Relaxed structures from a DFT study of Si on Zn's site next to Sn on Zn's site in ZnO (P63mc)

They can include metastable forms, forms that only their symmetry keeps from distorting, and reference structures, such as a clean host or a free molecule. Many lattices were held, and may come from another functional. Learned potentials proposed many of the starting structures, and made any amorphous part.

A supercell with the defect (70 O, 1 Si, 1 Sn and 68 Zn atoms, charge +2), relaxed in r2SCAN:
140
Lattice="0 11.2078 -5.2115 8.0885 -8.4059 -5.2115 -8.0885 -8.4059 -5.2115" pbc="T T T"
O -0.009 -9.322 -13.67
O -0.051 -3.729 -13.644
Zn 0.002 -7.454 -13.052
Zn -1.676 -4.716 -13.009
Zn 1.633 -4.675 -13.013
Zn -3.291 -1.899 -13.002
Zn 3.292 -1.836 -13.044
Sn 0.166 -1.777 -12.892
O 1.653 -10.496 -11.143
O -1.586 -10.289 -11.067
O -3.225 -7.499 -11.068
O 0.035 -7.511 -11.069
O 3.22 -7.491 -11.067
O 3.201 -1.844 -11.087
O 1.617 0.901 -11.093
O -4.848 0.961 -11.058
O 4.856 0.954 -11.059
O -1.623 -4.715 -11.042
O 1.604 -4.667 -11.05
O -3.262 -1.871 -11.037
O -1.629 0.936 -11.047
O 0.348 -12.872 -10.931
O -0.126 -1.935 -10.81
Si 1.765 -12.055 -10.58
Zn 0.035 -14.943 -10.424
Zn -1.599 -12.112 -10.42
Zn -0.004 -9.345 -10.442
Zn -1.608 -6.587 -10.43
Zn 1.626 -6.535 -10.416
Zn -3.225 -3.743 -10.432
Zn 3.218 -3.712 -10.417
Zn -4.872 -0.907 -10.446
Zn 1.597 -0.94 -10.364
Zn 4.839 -0.919 -10.44
Zn -6.473 1.879 -10.442
Zn -3.239 1.901 -10.421
Zn 0.008 1.852 -10.42
Zn 3.225 1.862 -10.426
Zn 6.471 1.9 -10.444
Zn -0.025 -3.844 -10.316
Zn -1.727 -0.889 -10.317
O 2.08 -11.869 -8.998
O -3.214 -9.358 -8.455
O 0.026 -9.38 -8.483
O 3.267 -9.287 -8.453
O -4.838 -6.553 -8.454
O -1.6 -6.566 -8.456
O -6.461 -3.728 -8.506
O -4.847 -0.915 -8.455
O 4.84 -0.946 -8.463
O 3.22 1.849 -8.451
O -6.473 1.895 -8.462
O 6.464 1.858 -8.464
O -4.876 4.717 -8.48
O -1.629 -12.189 -8.428
O 1.62 -6.542 -8.447
O 4.86 -6.514 -8.444
O 0.001 -3.769 -8.366
O -3.215 -3.735 -8.444
O 3.237 -3.736 -8.442
O 6.495 -3.734 -8.415
O -1.644 -0.907 -8.368
O 1.608 -0.941 -8.417
O -3.243 1.899 -8.448
O -0.003 1.86 -8.449
O -1.622 4.666 -8.442
O 1.606 4.664 -8.425
O 4.836 4.657 -8.435
Zn -4.84 -4.677 -7.977
Zn -6.474 -1.848 -7.981
Zn -4.847 -10.273 -7.824
Zn -1.613 -10.256 -7.798
Zn 4.871 -10.256 -7.82
Zn 1.673 -10.229 -7.838
Zn -3.219 -7.488 -7.835
Zn 0.015 -7.489 -7.823
Zn 3.249 -7.433 -7.799
Zn -1.623 -4.708 -7.8
Zn 1.638 -4.684 -7.784
Zn 4.856 -4.655 -7.818
Zn -3.249 -1.871 -7.809
Zn -0.022 -1.877 -7.811
Zn 3.231 -1.871 -7.806
Zn 6.46 -1.848 -7.847
Zn 1.604 0.93 -7.799
Zn 4.843 0.918 -7.837
Zn -4.853 0.955 -7.833
Zn -1.63 0.973 -7.786
Zn -0.012 3.722 -7.812
Zn 3.215 3.711 -7.818
Zn -3.248 3.763 -7.814
Zn -1.581 6.527 -7.805
Zn 1.615 6.543 -7.832
O -6.463 -7.433 -5.85
O -3.248 -7.429 -5.854
O -5.029 -4.526 -5.928
O -0.003 9.367 -5.852
O 0.004 -7.493 -5.848
O 3.242 -7.47 -5.825
O 6.509 -7.405 -5.833
O -1.649 -4.687 -5.826
O 1.635 -4.687 -5.813
O 4.926 -4.665 -5.827
O -3.247 -1.875 -5.833
O -0.007 -1.88 -5.83
O 3.246 -1.886 -5.833
O 1.608 0.925 -5.821
O -1.631 0.952 -5.812
O -0.021 3.729 -5.83
O 3.244 3.72 -5.834
O -3.263 3.752 -5.839
O -1.633 6.536 -5.829
O 1.602 6.557 -5.844
Zn 1.612 4.673 -5.297
Zn -1.599 -6.555 -5.199
Zn 1.612 -6.555 -5.189
Zn -4.851 -6.539 -5.23
Zn 4.85 -6.538 -5.198
Zn 0.002 -3.75 -5.221
Zn 3.256 -3.752 -5.209
Zn -3.192 -3.706 -5.182
Zn 1.617 -0.955 -5.217
Zn 4.855 -0.951 -5.221
Zn -4.806 -0.909 -5.192
Zn -1.607 -0.924 -5.217
Zn 3.245 1.841 -5.237
Zn -3.254 1.883 -5.209
Zn -0.002 1.864 -5.196
Zn -1.635 4.67 -5.21
Zn -0.024 7.498 -5.242
O -3.181 -3.727 -3.231
O 0.006 -3.731 -3.242
O 3.238 -3.735 -3.235
O -1.608 -0.91 -3.236
O 1.627 -0.934 -3.236
O 0.013 1.897 -3.191
Zn 0.032 3.763 -2.686
Zn 0.002 -1.867 -2.625
Zn -1.621 0.95 -2.612
Zn 1.628 0.921 -2.63
